Relaxed structures: Pm-3m TmIn3(111) on P63/mmc Ta3AlC2(0001)

1 cell of TmIn3(111) on 4 of Ta3AlC2(0001), with [1-10] along [11-20]; the film is strained by −4.3% and −4.3% in the plane and +2.8% along its normal. The learned potential PET-MAD placed the film on the substrate, for up to three pairs of terminations. DFT then relaxed up to 6 Å on each side of the interface, with the rest of the substrate held and the rest of the film rigid, and the same atoms of each slab alone.

The interface (8 Al, 16 C, 15 In, 24 Ta and 5 Tm atoms), relaxed in r2SCAN+rVV10:
68
Lattice="6.1626 0 0 -3.0813 5.337 0 0 0 44.8" pbc="T T F"
Al 1.541 2.662 7.165
Al 4.622 2.662 7.165
Al 0 5.331 7.165
Al 3.081 5.331 7.165
Ta -0.003 1.78 9.36
Ta 3.078 1.78 9.36
Ta -1.544 4.449 9.36
Ta 1.537 4.449 9.36
C 1.539 0.889 10.604
C 4.62 0.889 10.604
C -0.002 3.558 10.604
C 3.08 3.558 10.604
Ta 0 0 11.915
Ta 3.081 0 11.915
Ta -1.541 2.669 11.915
Ta 1.541 2.669 11.915
C 0 1.779 13.223
C 3.081 1.779 13.223
C -1.541 4.447 13.223
C 1.541 4.447 13.223
Ta 1.541 0.89 14.491
Ta 4.622 0.89 14.491
Ta 0 3.558 14.491
Ta 3.081 3.558 14.491
Al 0 0 16.704
Al 3.081 0 16.704
Al -1.541 2.669 16.704
Al 1.541 2.669 16.704
Ta 1.541 0.89 18.917
Ta 4.622 0.89 18.917
Ta 0 3.558 18.917
Ta 3.081 3.558 18.917
C -0.001 1.777 20.186
C 3.08 1.78 20.185
C -1.544 4.449 20.186
C 1.542 4.449 20.186
Ta 3.08 0 21.506
Ta 6.161 0.001 21.503
Ta 1.54 2.668 21.504
Ta 4.621 2.669 21.506
C 1.546 0.895 22.813
C 4.615 0.893 22.811
C 0.001 3.557 22.801
C 3.079 3.55 22.812
Ta -0.004 1.785 24.04
Ta -1.541 4.448 24.041
Ta 1.533 4.448 24.04
Ta 3.082 1.778 24.086
In -1.509 2.688 26.476
In 1.513 2.684 26.472
In -0.001 5.299 26.476
Tm 6.162 0 26.77
In 1.547 0.895 29.311
In 4.614 0.894 29.331
In 3.079 3.549 29.312
Tm -0.001 3.558 29.256
In -0.017 1.79 32.003
Tm 3.064 1.789 32.002
In -1.558 4.456 32
In 1.522 4.458 32.003
Tm 6.146 0.008 34.643
In 1.535 2.67 34.746
In 4.585 2.669 34.748
In 3.061 0.03 34.753
Tm -0.02 3.566 37.328
In 1.519 0.897 37.612
In 4.601 0.896 37.608
In 3.064 3.558 37.607

The strained slab of Pm-3m TmIn3(111) alone (15 In and 5 Tm atoms), relaxed in r2SCAN+rVV10:
20
Lattice="6.1626 0 0 -3.0813 5.337 0 0 0 25.6" pbc="T T F"
In 3.07 0.023 7.191
In 1.512 2.685 7.191
In 4.595 2.667 7.19
Tm 6.147 0.009 7.592
In 1.572 0.897 10.074
In 4.611 0.897 10.107
In 3.091 3.528 10.074
Tm 0.007 3.555 10.169
In -0.001 1.782 12.812
Tm 3.08 1.781 12.811
In -1.542 4.448 12.809
In 1.538 4.45 12.812
Tm 0 0 15.452
In 3.078 0.022 15.562
In 1.551 2.662 15.556
In 4.602 2.661 15.557
Tm -0.004 3.558 18.137
In 1.535 0.889 18.422
In 4.618 0.888 18.417
In 3.08 3.55 18.416
